Relaxed structures from a DFT study of F on C's site in C (Fd-3m)

They can include metastable forms, forms that only their symmetry keeps from distorting, and reference structures, such as a clean host or a free molecule. Many lattices were held, and may come from another functional. Learned potentials proposed many of the starting structures, and made any amorphous part.

A supercell with the defect (215 C and 1 F atoms, charge -1), relaxed in HSE06:
216
Lattice="0 0 10.6793 0 -10.6793 0 10.6793 0 0" pbc="T T T"
C 4.158 -6.855 0.265
C 2.059 -4.775 0.292
C 0.441 -10.238 0.445
C 4.004 -10.235 0.445
C 7.568 -10.239 0.446
C 2.221 -8.455 0.447
C 5.805 -8.474 0.448
C 9.34 -8.459 0.444
C 0.439 -6.678 0.443
C 7.567 -6.675 0.445
C 9.343 -4.895 0.445
C 0.426 -3.098 0.45
C 7.568 -3.112 0.447
C 2.225 -1.335 0.445
C 5.787 -1.332 0.447
C 9.34 -1.33 0.446
C 5.787 -4.895 0.458
C 4.004 -3.118 0.459
C 6.685 -9.354 1.334
C 10.218 -9.36 1.336
C 3.111 -9.342 1.333
C 1.312 -7.581 1.346
C 4.904 -7.579 1.32
C 8.454 -7.565 1.335
C 6.68 -5.781 1.338
C 10.235 -5.787 1.333
C 1.323 -4.006 1.315
C 8.458 -4.003 1.336
C 3.117 -2.224 1.338
C 6.693 -2.206 1.34
C 10.225 -2.215 1.334
C 1.335 -0.446 1.335
C 4.895 -0.443 1.336
C 8.455 -0.444 1.336
C 4.952 -3.95 1.366
F 3.465 -5.533 1.566
C 2.224 -10.235 2.225
C 5.786 -10.232 2.226
C 9.338 -10.241 2.224
C 0.417 -8.481 2.216
C 7.565 -8.454 2.225
C 3.996 -8.447 2.218
C 5.786 -6.662 2.224
C 9.343 -6.675 2.225
C 0.449 -4.9 2.22
C 7.572 -4.89 2.229
C 2.235 -3.122 2.22
C 5.825 -3.075 2.236
C 9.346 -3.112 2.226
C 0.445 -1.335 2.224
C 4.008 -1.33 2.228
C 7.573 -1.325 2.227
C 2.062 -6.825 2.34
C 4.17 -4.747 2.369
C 1.33 -9.35 3.115
C 4.89 -9.338 3.111
C 8.453 -9.344 3.116
C 3.089 -7.565 3.109
C 6.673 -7.561 3.113
C 10.227 -7.568 3.116
C 1.324 -5.808 3.112
C 8.458 -5.784 3.117
C 6.697 -3.992 3.128
C 10.239 -4.008 3.111
C 1.339 -2.23 3.111
C 4.907 -2.206 3.126
C 8.461 -2.22 3.118
C 3.115 -0.442 3.116
C 6.678 -0.439 3.118
C 10.235 -0.446 3.116
C 4.95 -5.754 3.167
C 3.141 -3.967 3.153
C 0.445 -10.236 4.005
C 4.004 -10.232 4.006
C 7.565 -10.231 4.006
C 2.229 -8.468 4.019
C 9.342 -8.455 4.006
C 5.781 -8.45 4.002
C 0.427 -6.669 4.021
C 4.003 -6.661 4.001
C 7.568 -6.672 4.008
C 2.235 -4.9 3.997
C 5.823 -4.884 4.043
C 9.346 -4.894 4.008
C 0.449 -3.118 4.002
C 4.015 -3.085 4.034
C 7.577 -3.107 4.013
C 2.226 -1.334 4.005
C 5.791 -1.324 4.012
C 9.349 -1.334 4.006
C 3.112 -9.352 4.903
C 6.673 -9.341 4.894
C 10.235 -9.344 4.894
C 1.333 -7.565 4.898
C 4.891 -7.559 4.891
C 8.454 -7.565 4.896
C 3.117 -5.782 4.895
C 6.693 -5.78 4.913
C 10.224 -5.787 4.905
C 1.339 -4.009 4.89
C 4.906 -3.994 4.914
C 8.461 -4.002 4.899
C 3.119 -2.212 4.908
C 6.68 -2.219 4.9
C 10.238 -2.225 4.894
C 1.335 -0.446 4.895
C 4.896 -0.439 4.898
C 8.456 -0.443 4.896
C 2.225 -10.239 5.788
C 5.785 -10.231 5.785
C 9.345 -10.233 5.785
C 0.444 -8.455 5.785
C 4.003 -8.454 5.784
C 7.564 -8.453 5.784
C 2.225 -6.674 5.784
C 5.786 -6.673 5.787
C 9.339 -6.673 5.79
C 0.445 -4.896 5.784
C 4.007 -4.892 5.789
C 7.573 -4.893 5.794
C 2.226 -3.114 5.786
C 5.791 -3.108 5.795
C 9.348 -3.114 5.786
C 0.446 -1.336 5.784
C 4.006 -1.328 5.792
C 7.568 -1.332 5.788
C 1.333 -9.346 6.674
C 4.895 -9.344 6.673
C 8.454 -9.344 6.674
C 3.114 -7.564 6.673
C 6.675 -7.565 6.673
C 10.233 -7.566 6.674
C 1.335 -5.785 6.674
C 4.895 -5.784 6.677
C 8.454 -5.784 6.676
C 3.115 -4.004 6.677
C 6.678 -4.002 6.681
C 10.235 -4.004 6.673
C 1.335 -2.225 6.673
C 4.897 -2.222 6.681
C 8.456 -2.224 6.677
C 3.114 -0.445 6.675
C 6.675 -0.443 6.676
C 10.235 -0.445 6.674
C 0.444 -10.234 7.564
C 4.004 -10.24 7.559
C 7.565 -10.234 7.565
C 2.223 -8.457 7.562
C 5.785 -8.456 7.561
C 9.344 -8.455 7.564
C 0.442 -6.675 7.561
C 4.004 -6.675 7.564
C 7.568 -6.674 7.56
C 2.224 -4.895 7.564
C 5.786 -4.894 7.567
C 9.338 -4.896 7.558
C 0.445 -3.114 7.562
C 4.004 -3.113 7.567
C 7.565 -3.113 7.568
C 2.225 -1.332 7.561
C 5.785 -1.334 7.568
C 9.345 -1.335 7.565
C 3.114 -9.358 8.441
C 4.896 -7.569 8.446
C 6.685 -5.786 8.445
C 10.219 -5.784 8.439
C 1.33 -4.005 8.449
C 3.112 -2.217 8.447
C 6.674 -9.345 8.454
C 10.234 -9.345 8.454
C 1.334 -7.564 8.454
C 8.454 -7.566 8.452
C 3.112 -5.787 8.456
C 4.89 -4.008 8.461
C 8.453 -4.004 8.455
C 6.674 -2.225 8.458
C 10.235 -2.225 8.455
C 1.333 -0.446 8.453
C 4.895 -0.447 8.455
C 8.454 -0.445 8.455
C 2.223 -10.237 9.342
C 5.785 -10.237 9.343
C 9.344 -10.235 9.344
C 0.443 -8.455 9.344
C 3.999 -8.48 9.319
C 7.566 -8.457 9.342
C 2.221 -6.674 9.344
C 5.806 -6.672 9.325
C 9.34 -6.676 9.341
C 0.417 -4.903 9.319
C 7.565 -4.895 9.344
C 2.228 -3.1 9.331
C 5.782 -3.117 9.349
C 9.342 -3.114 9.344
C 0.444 -1.334 9.344
C 4.004 -1.335 9.345
C 7.564 -1.335 9.345
C 3.997 -4.902 9.351
C 4.896 -9.353 10.23
C 1.334 -9.345 10.235
C 8.454 -9.347 10.233
C 3.115 -7.584 10.216
C 6.682 -7.567 10.232
C 10.231 -7.565 10.234
C 1.312 -5.777 10.218
C 4.904 -5.8 10.22
C 8.454 -5.785 10.234
C 3.092 -4.009 10.232
C 6.673 -4.006 10.238
C 10.227 -4.004 10.231
C 1.333 -2.222 10.234
C 4.892 -2.228 10.239
C 8.454 -2.224 10.234
C 3.114 -0.446 10.235
C 6.675 -0.446 10.234
C 10.233 -0.445 10.233
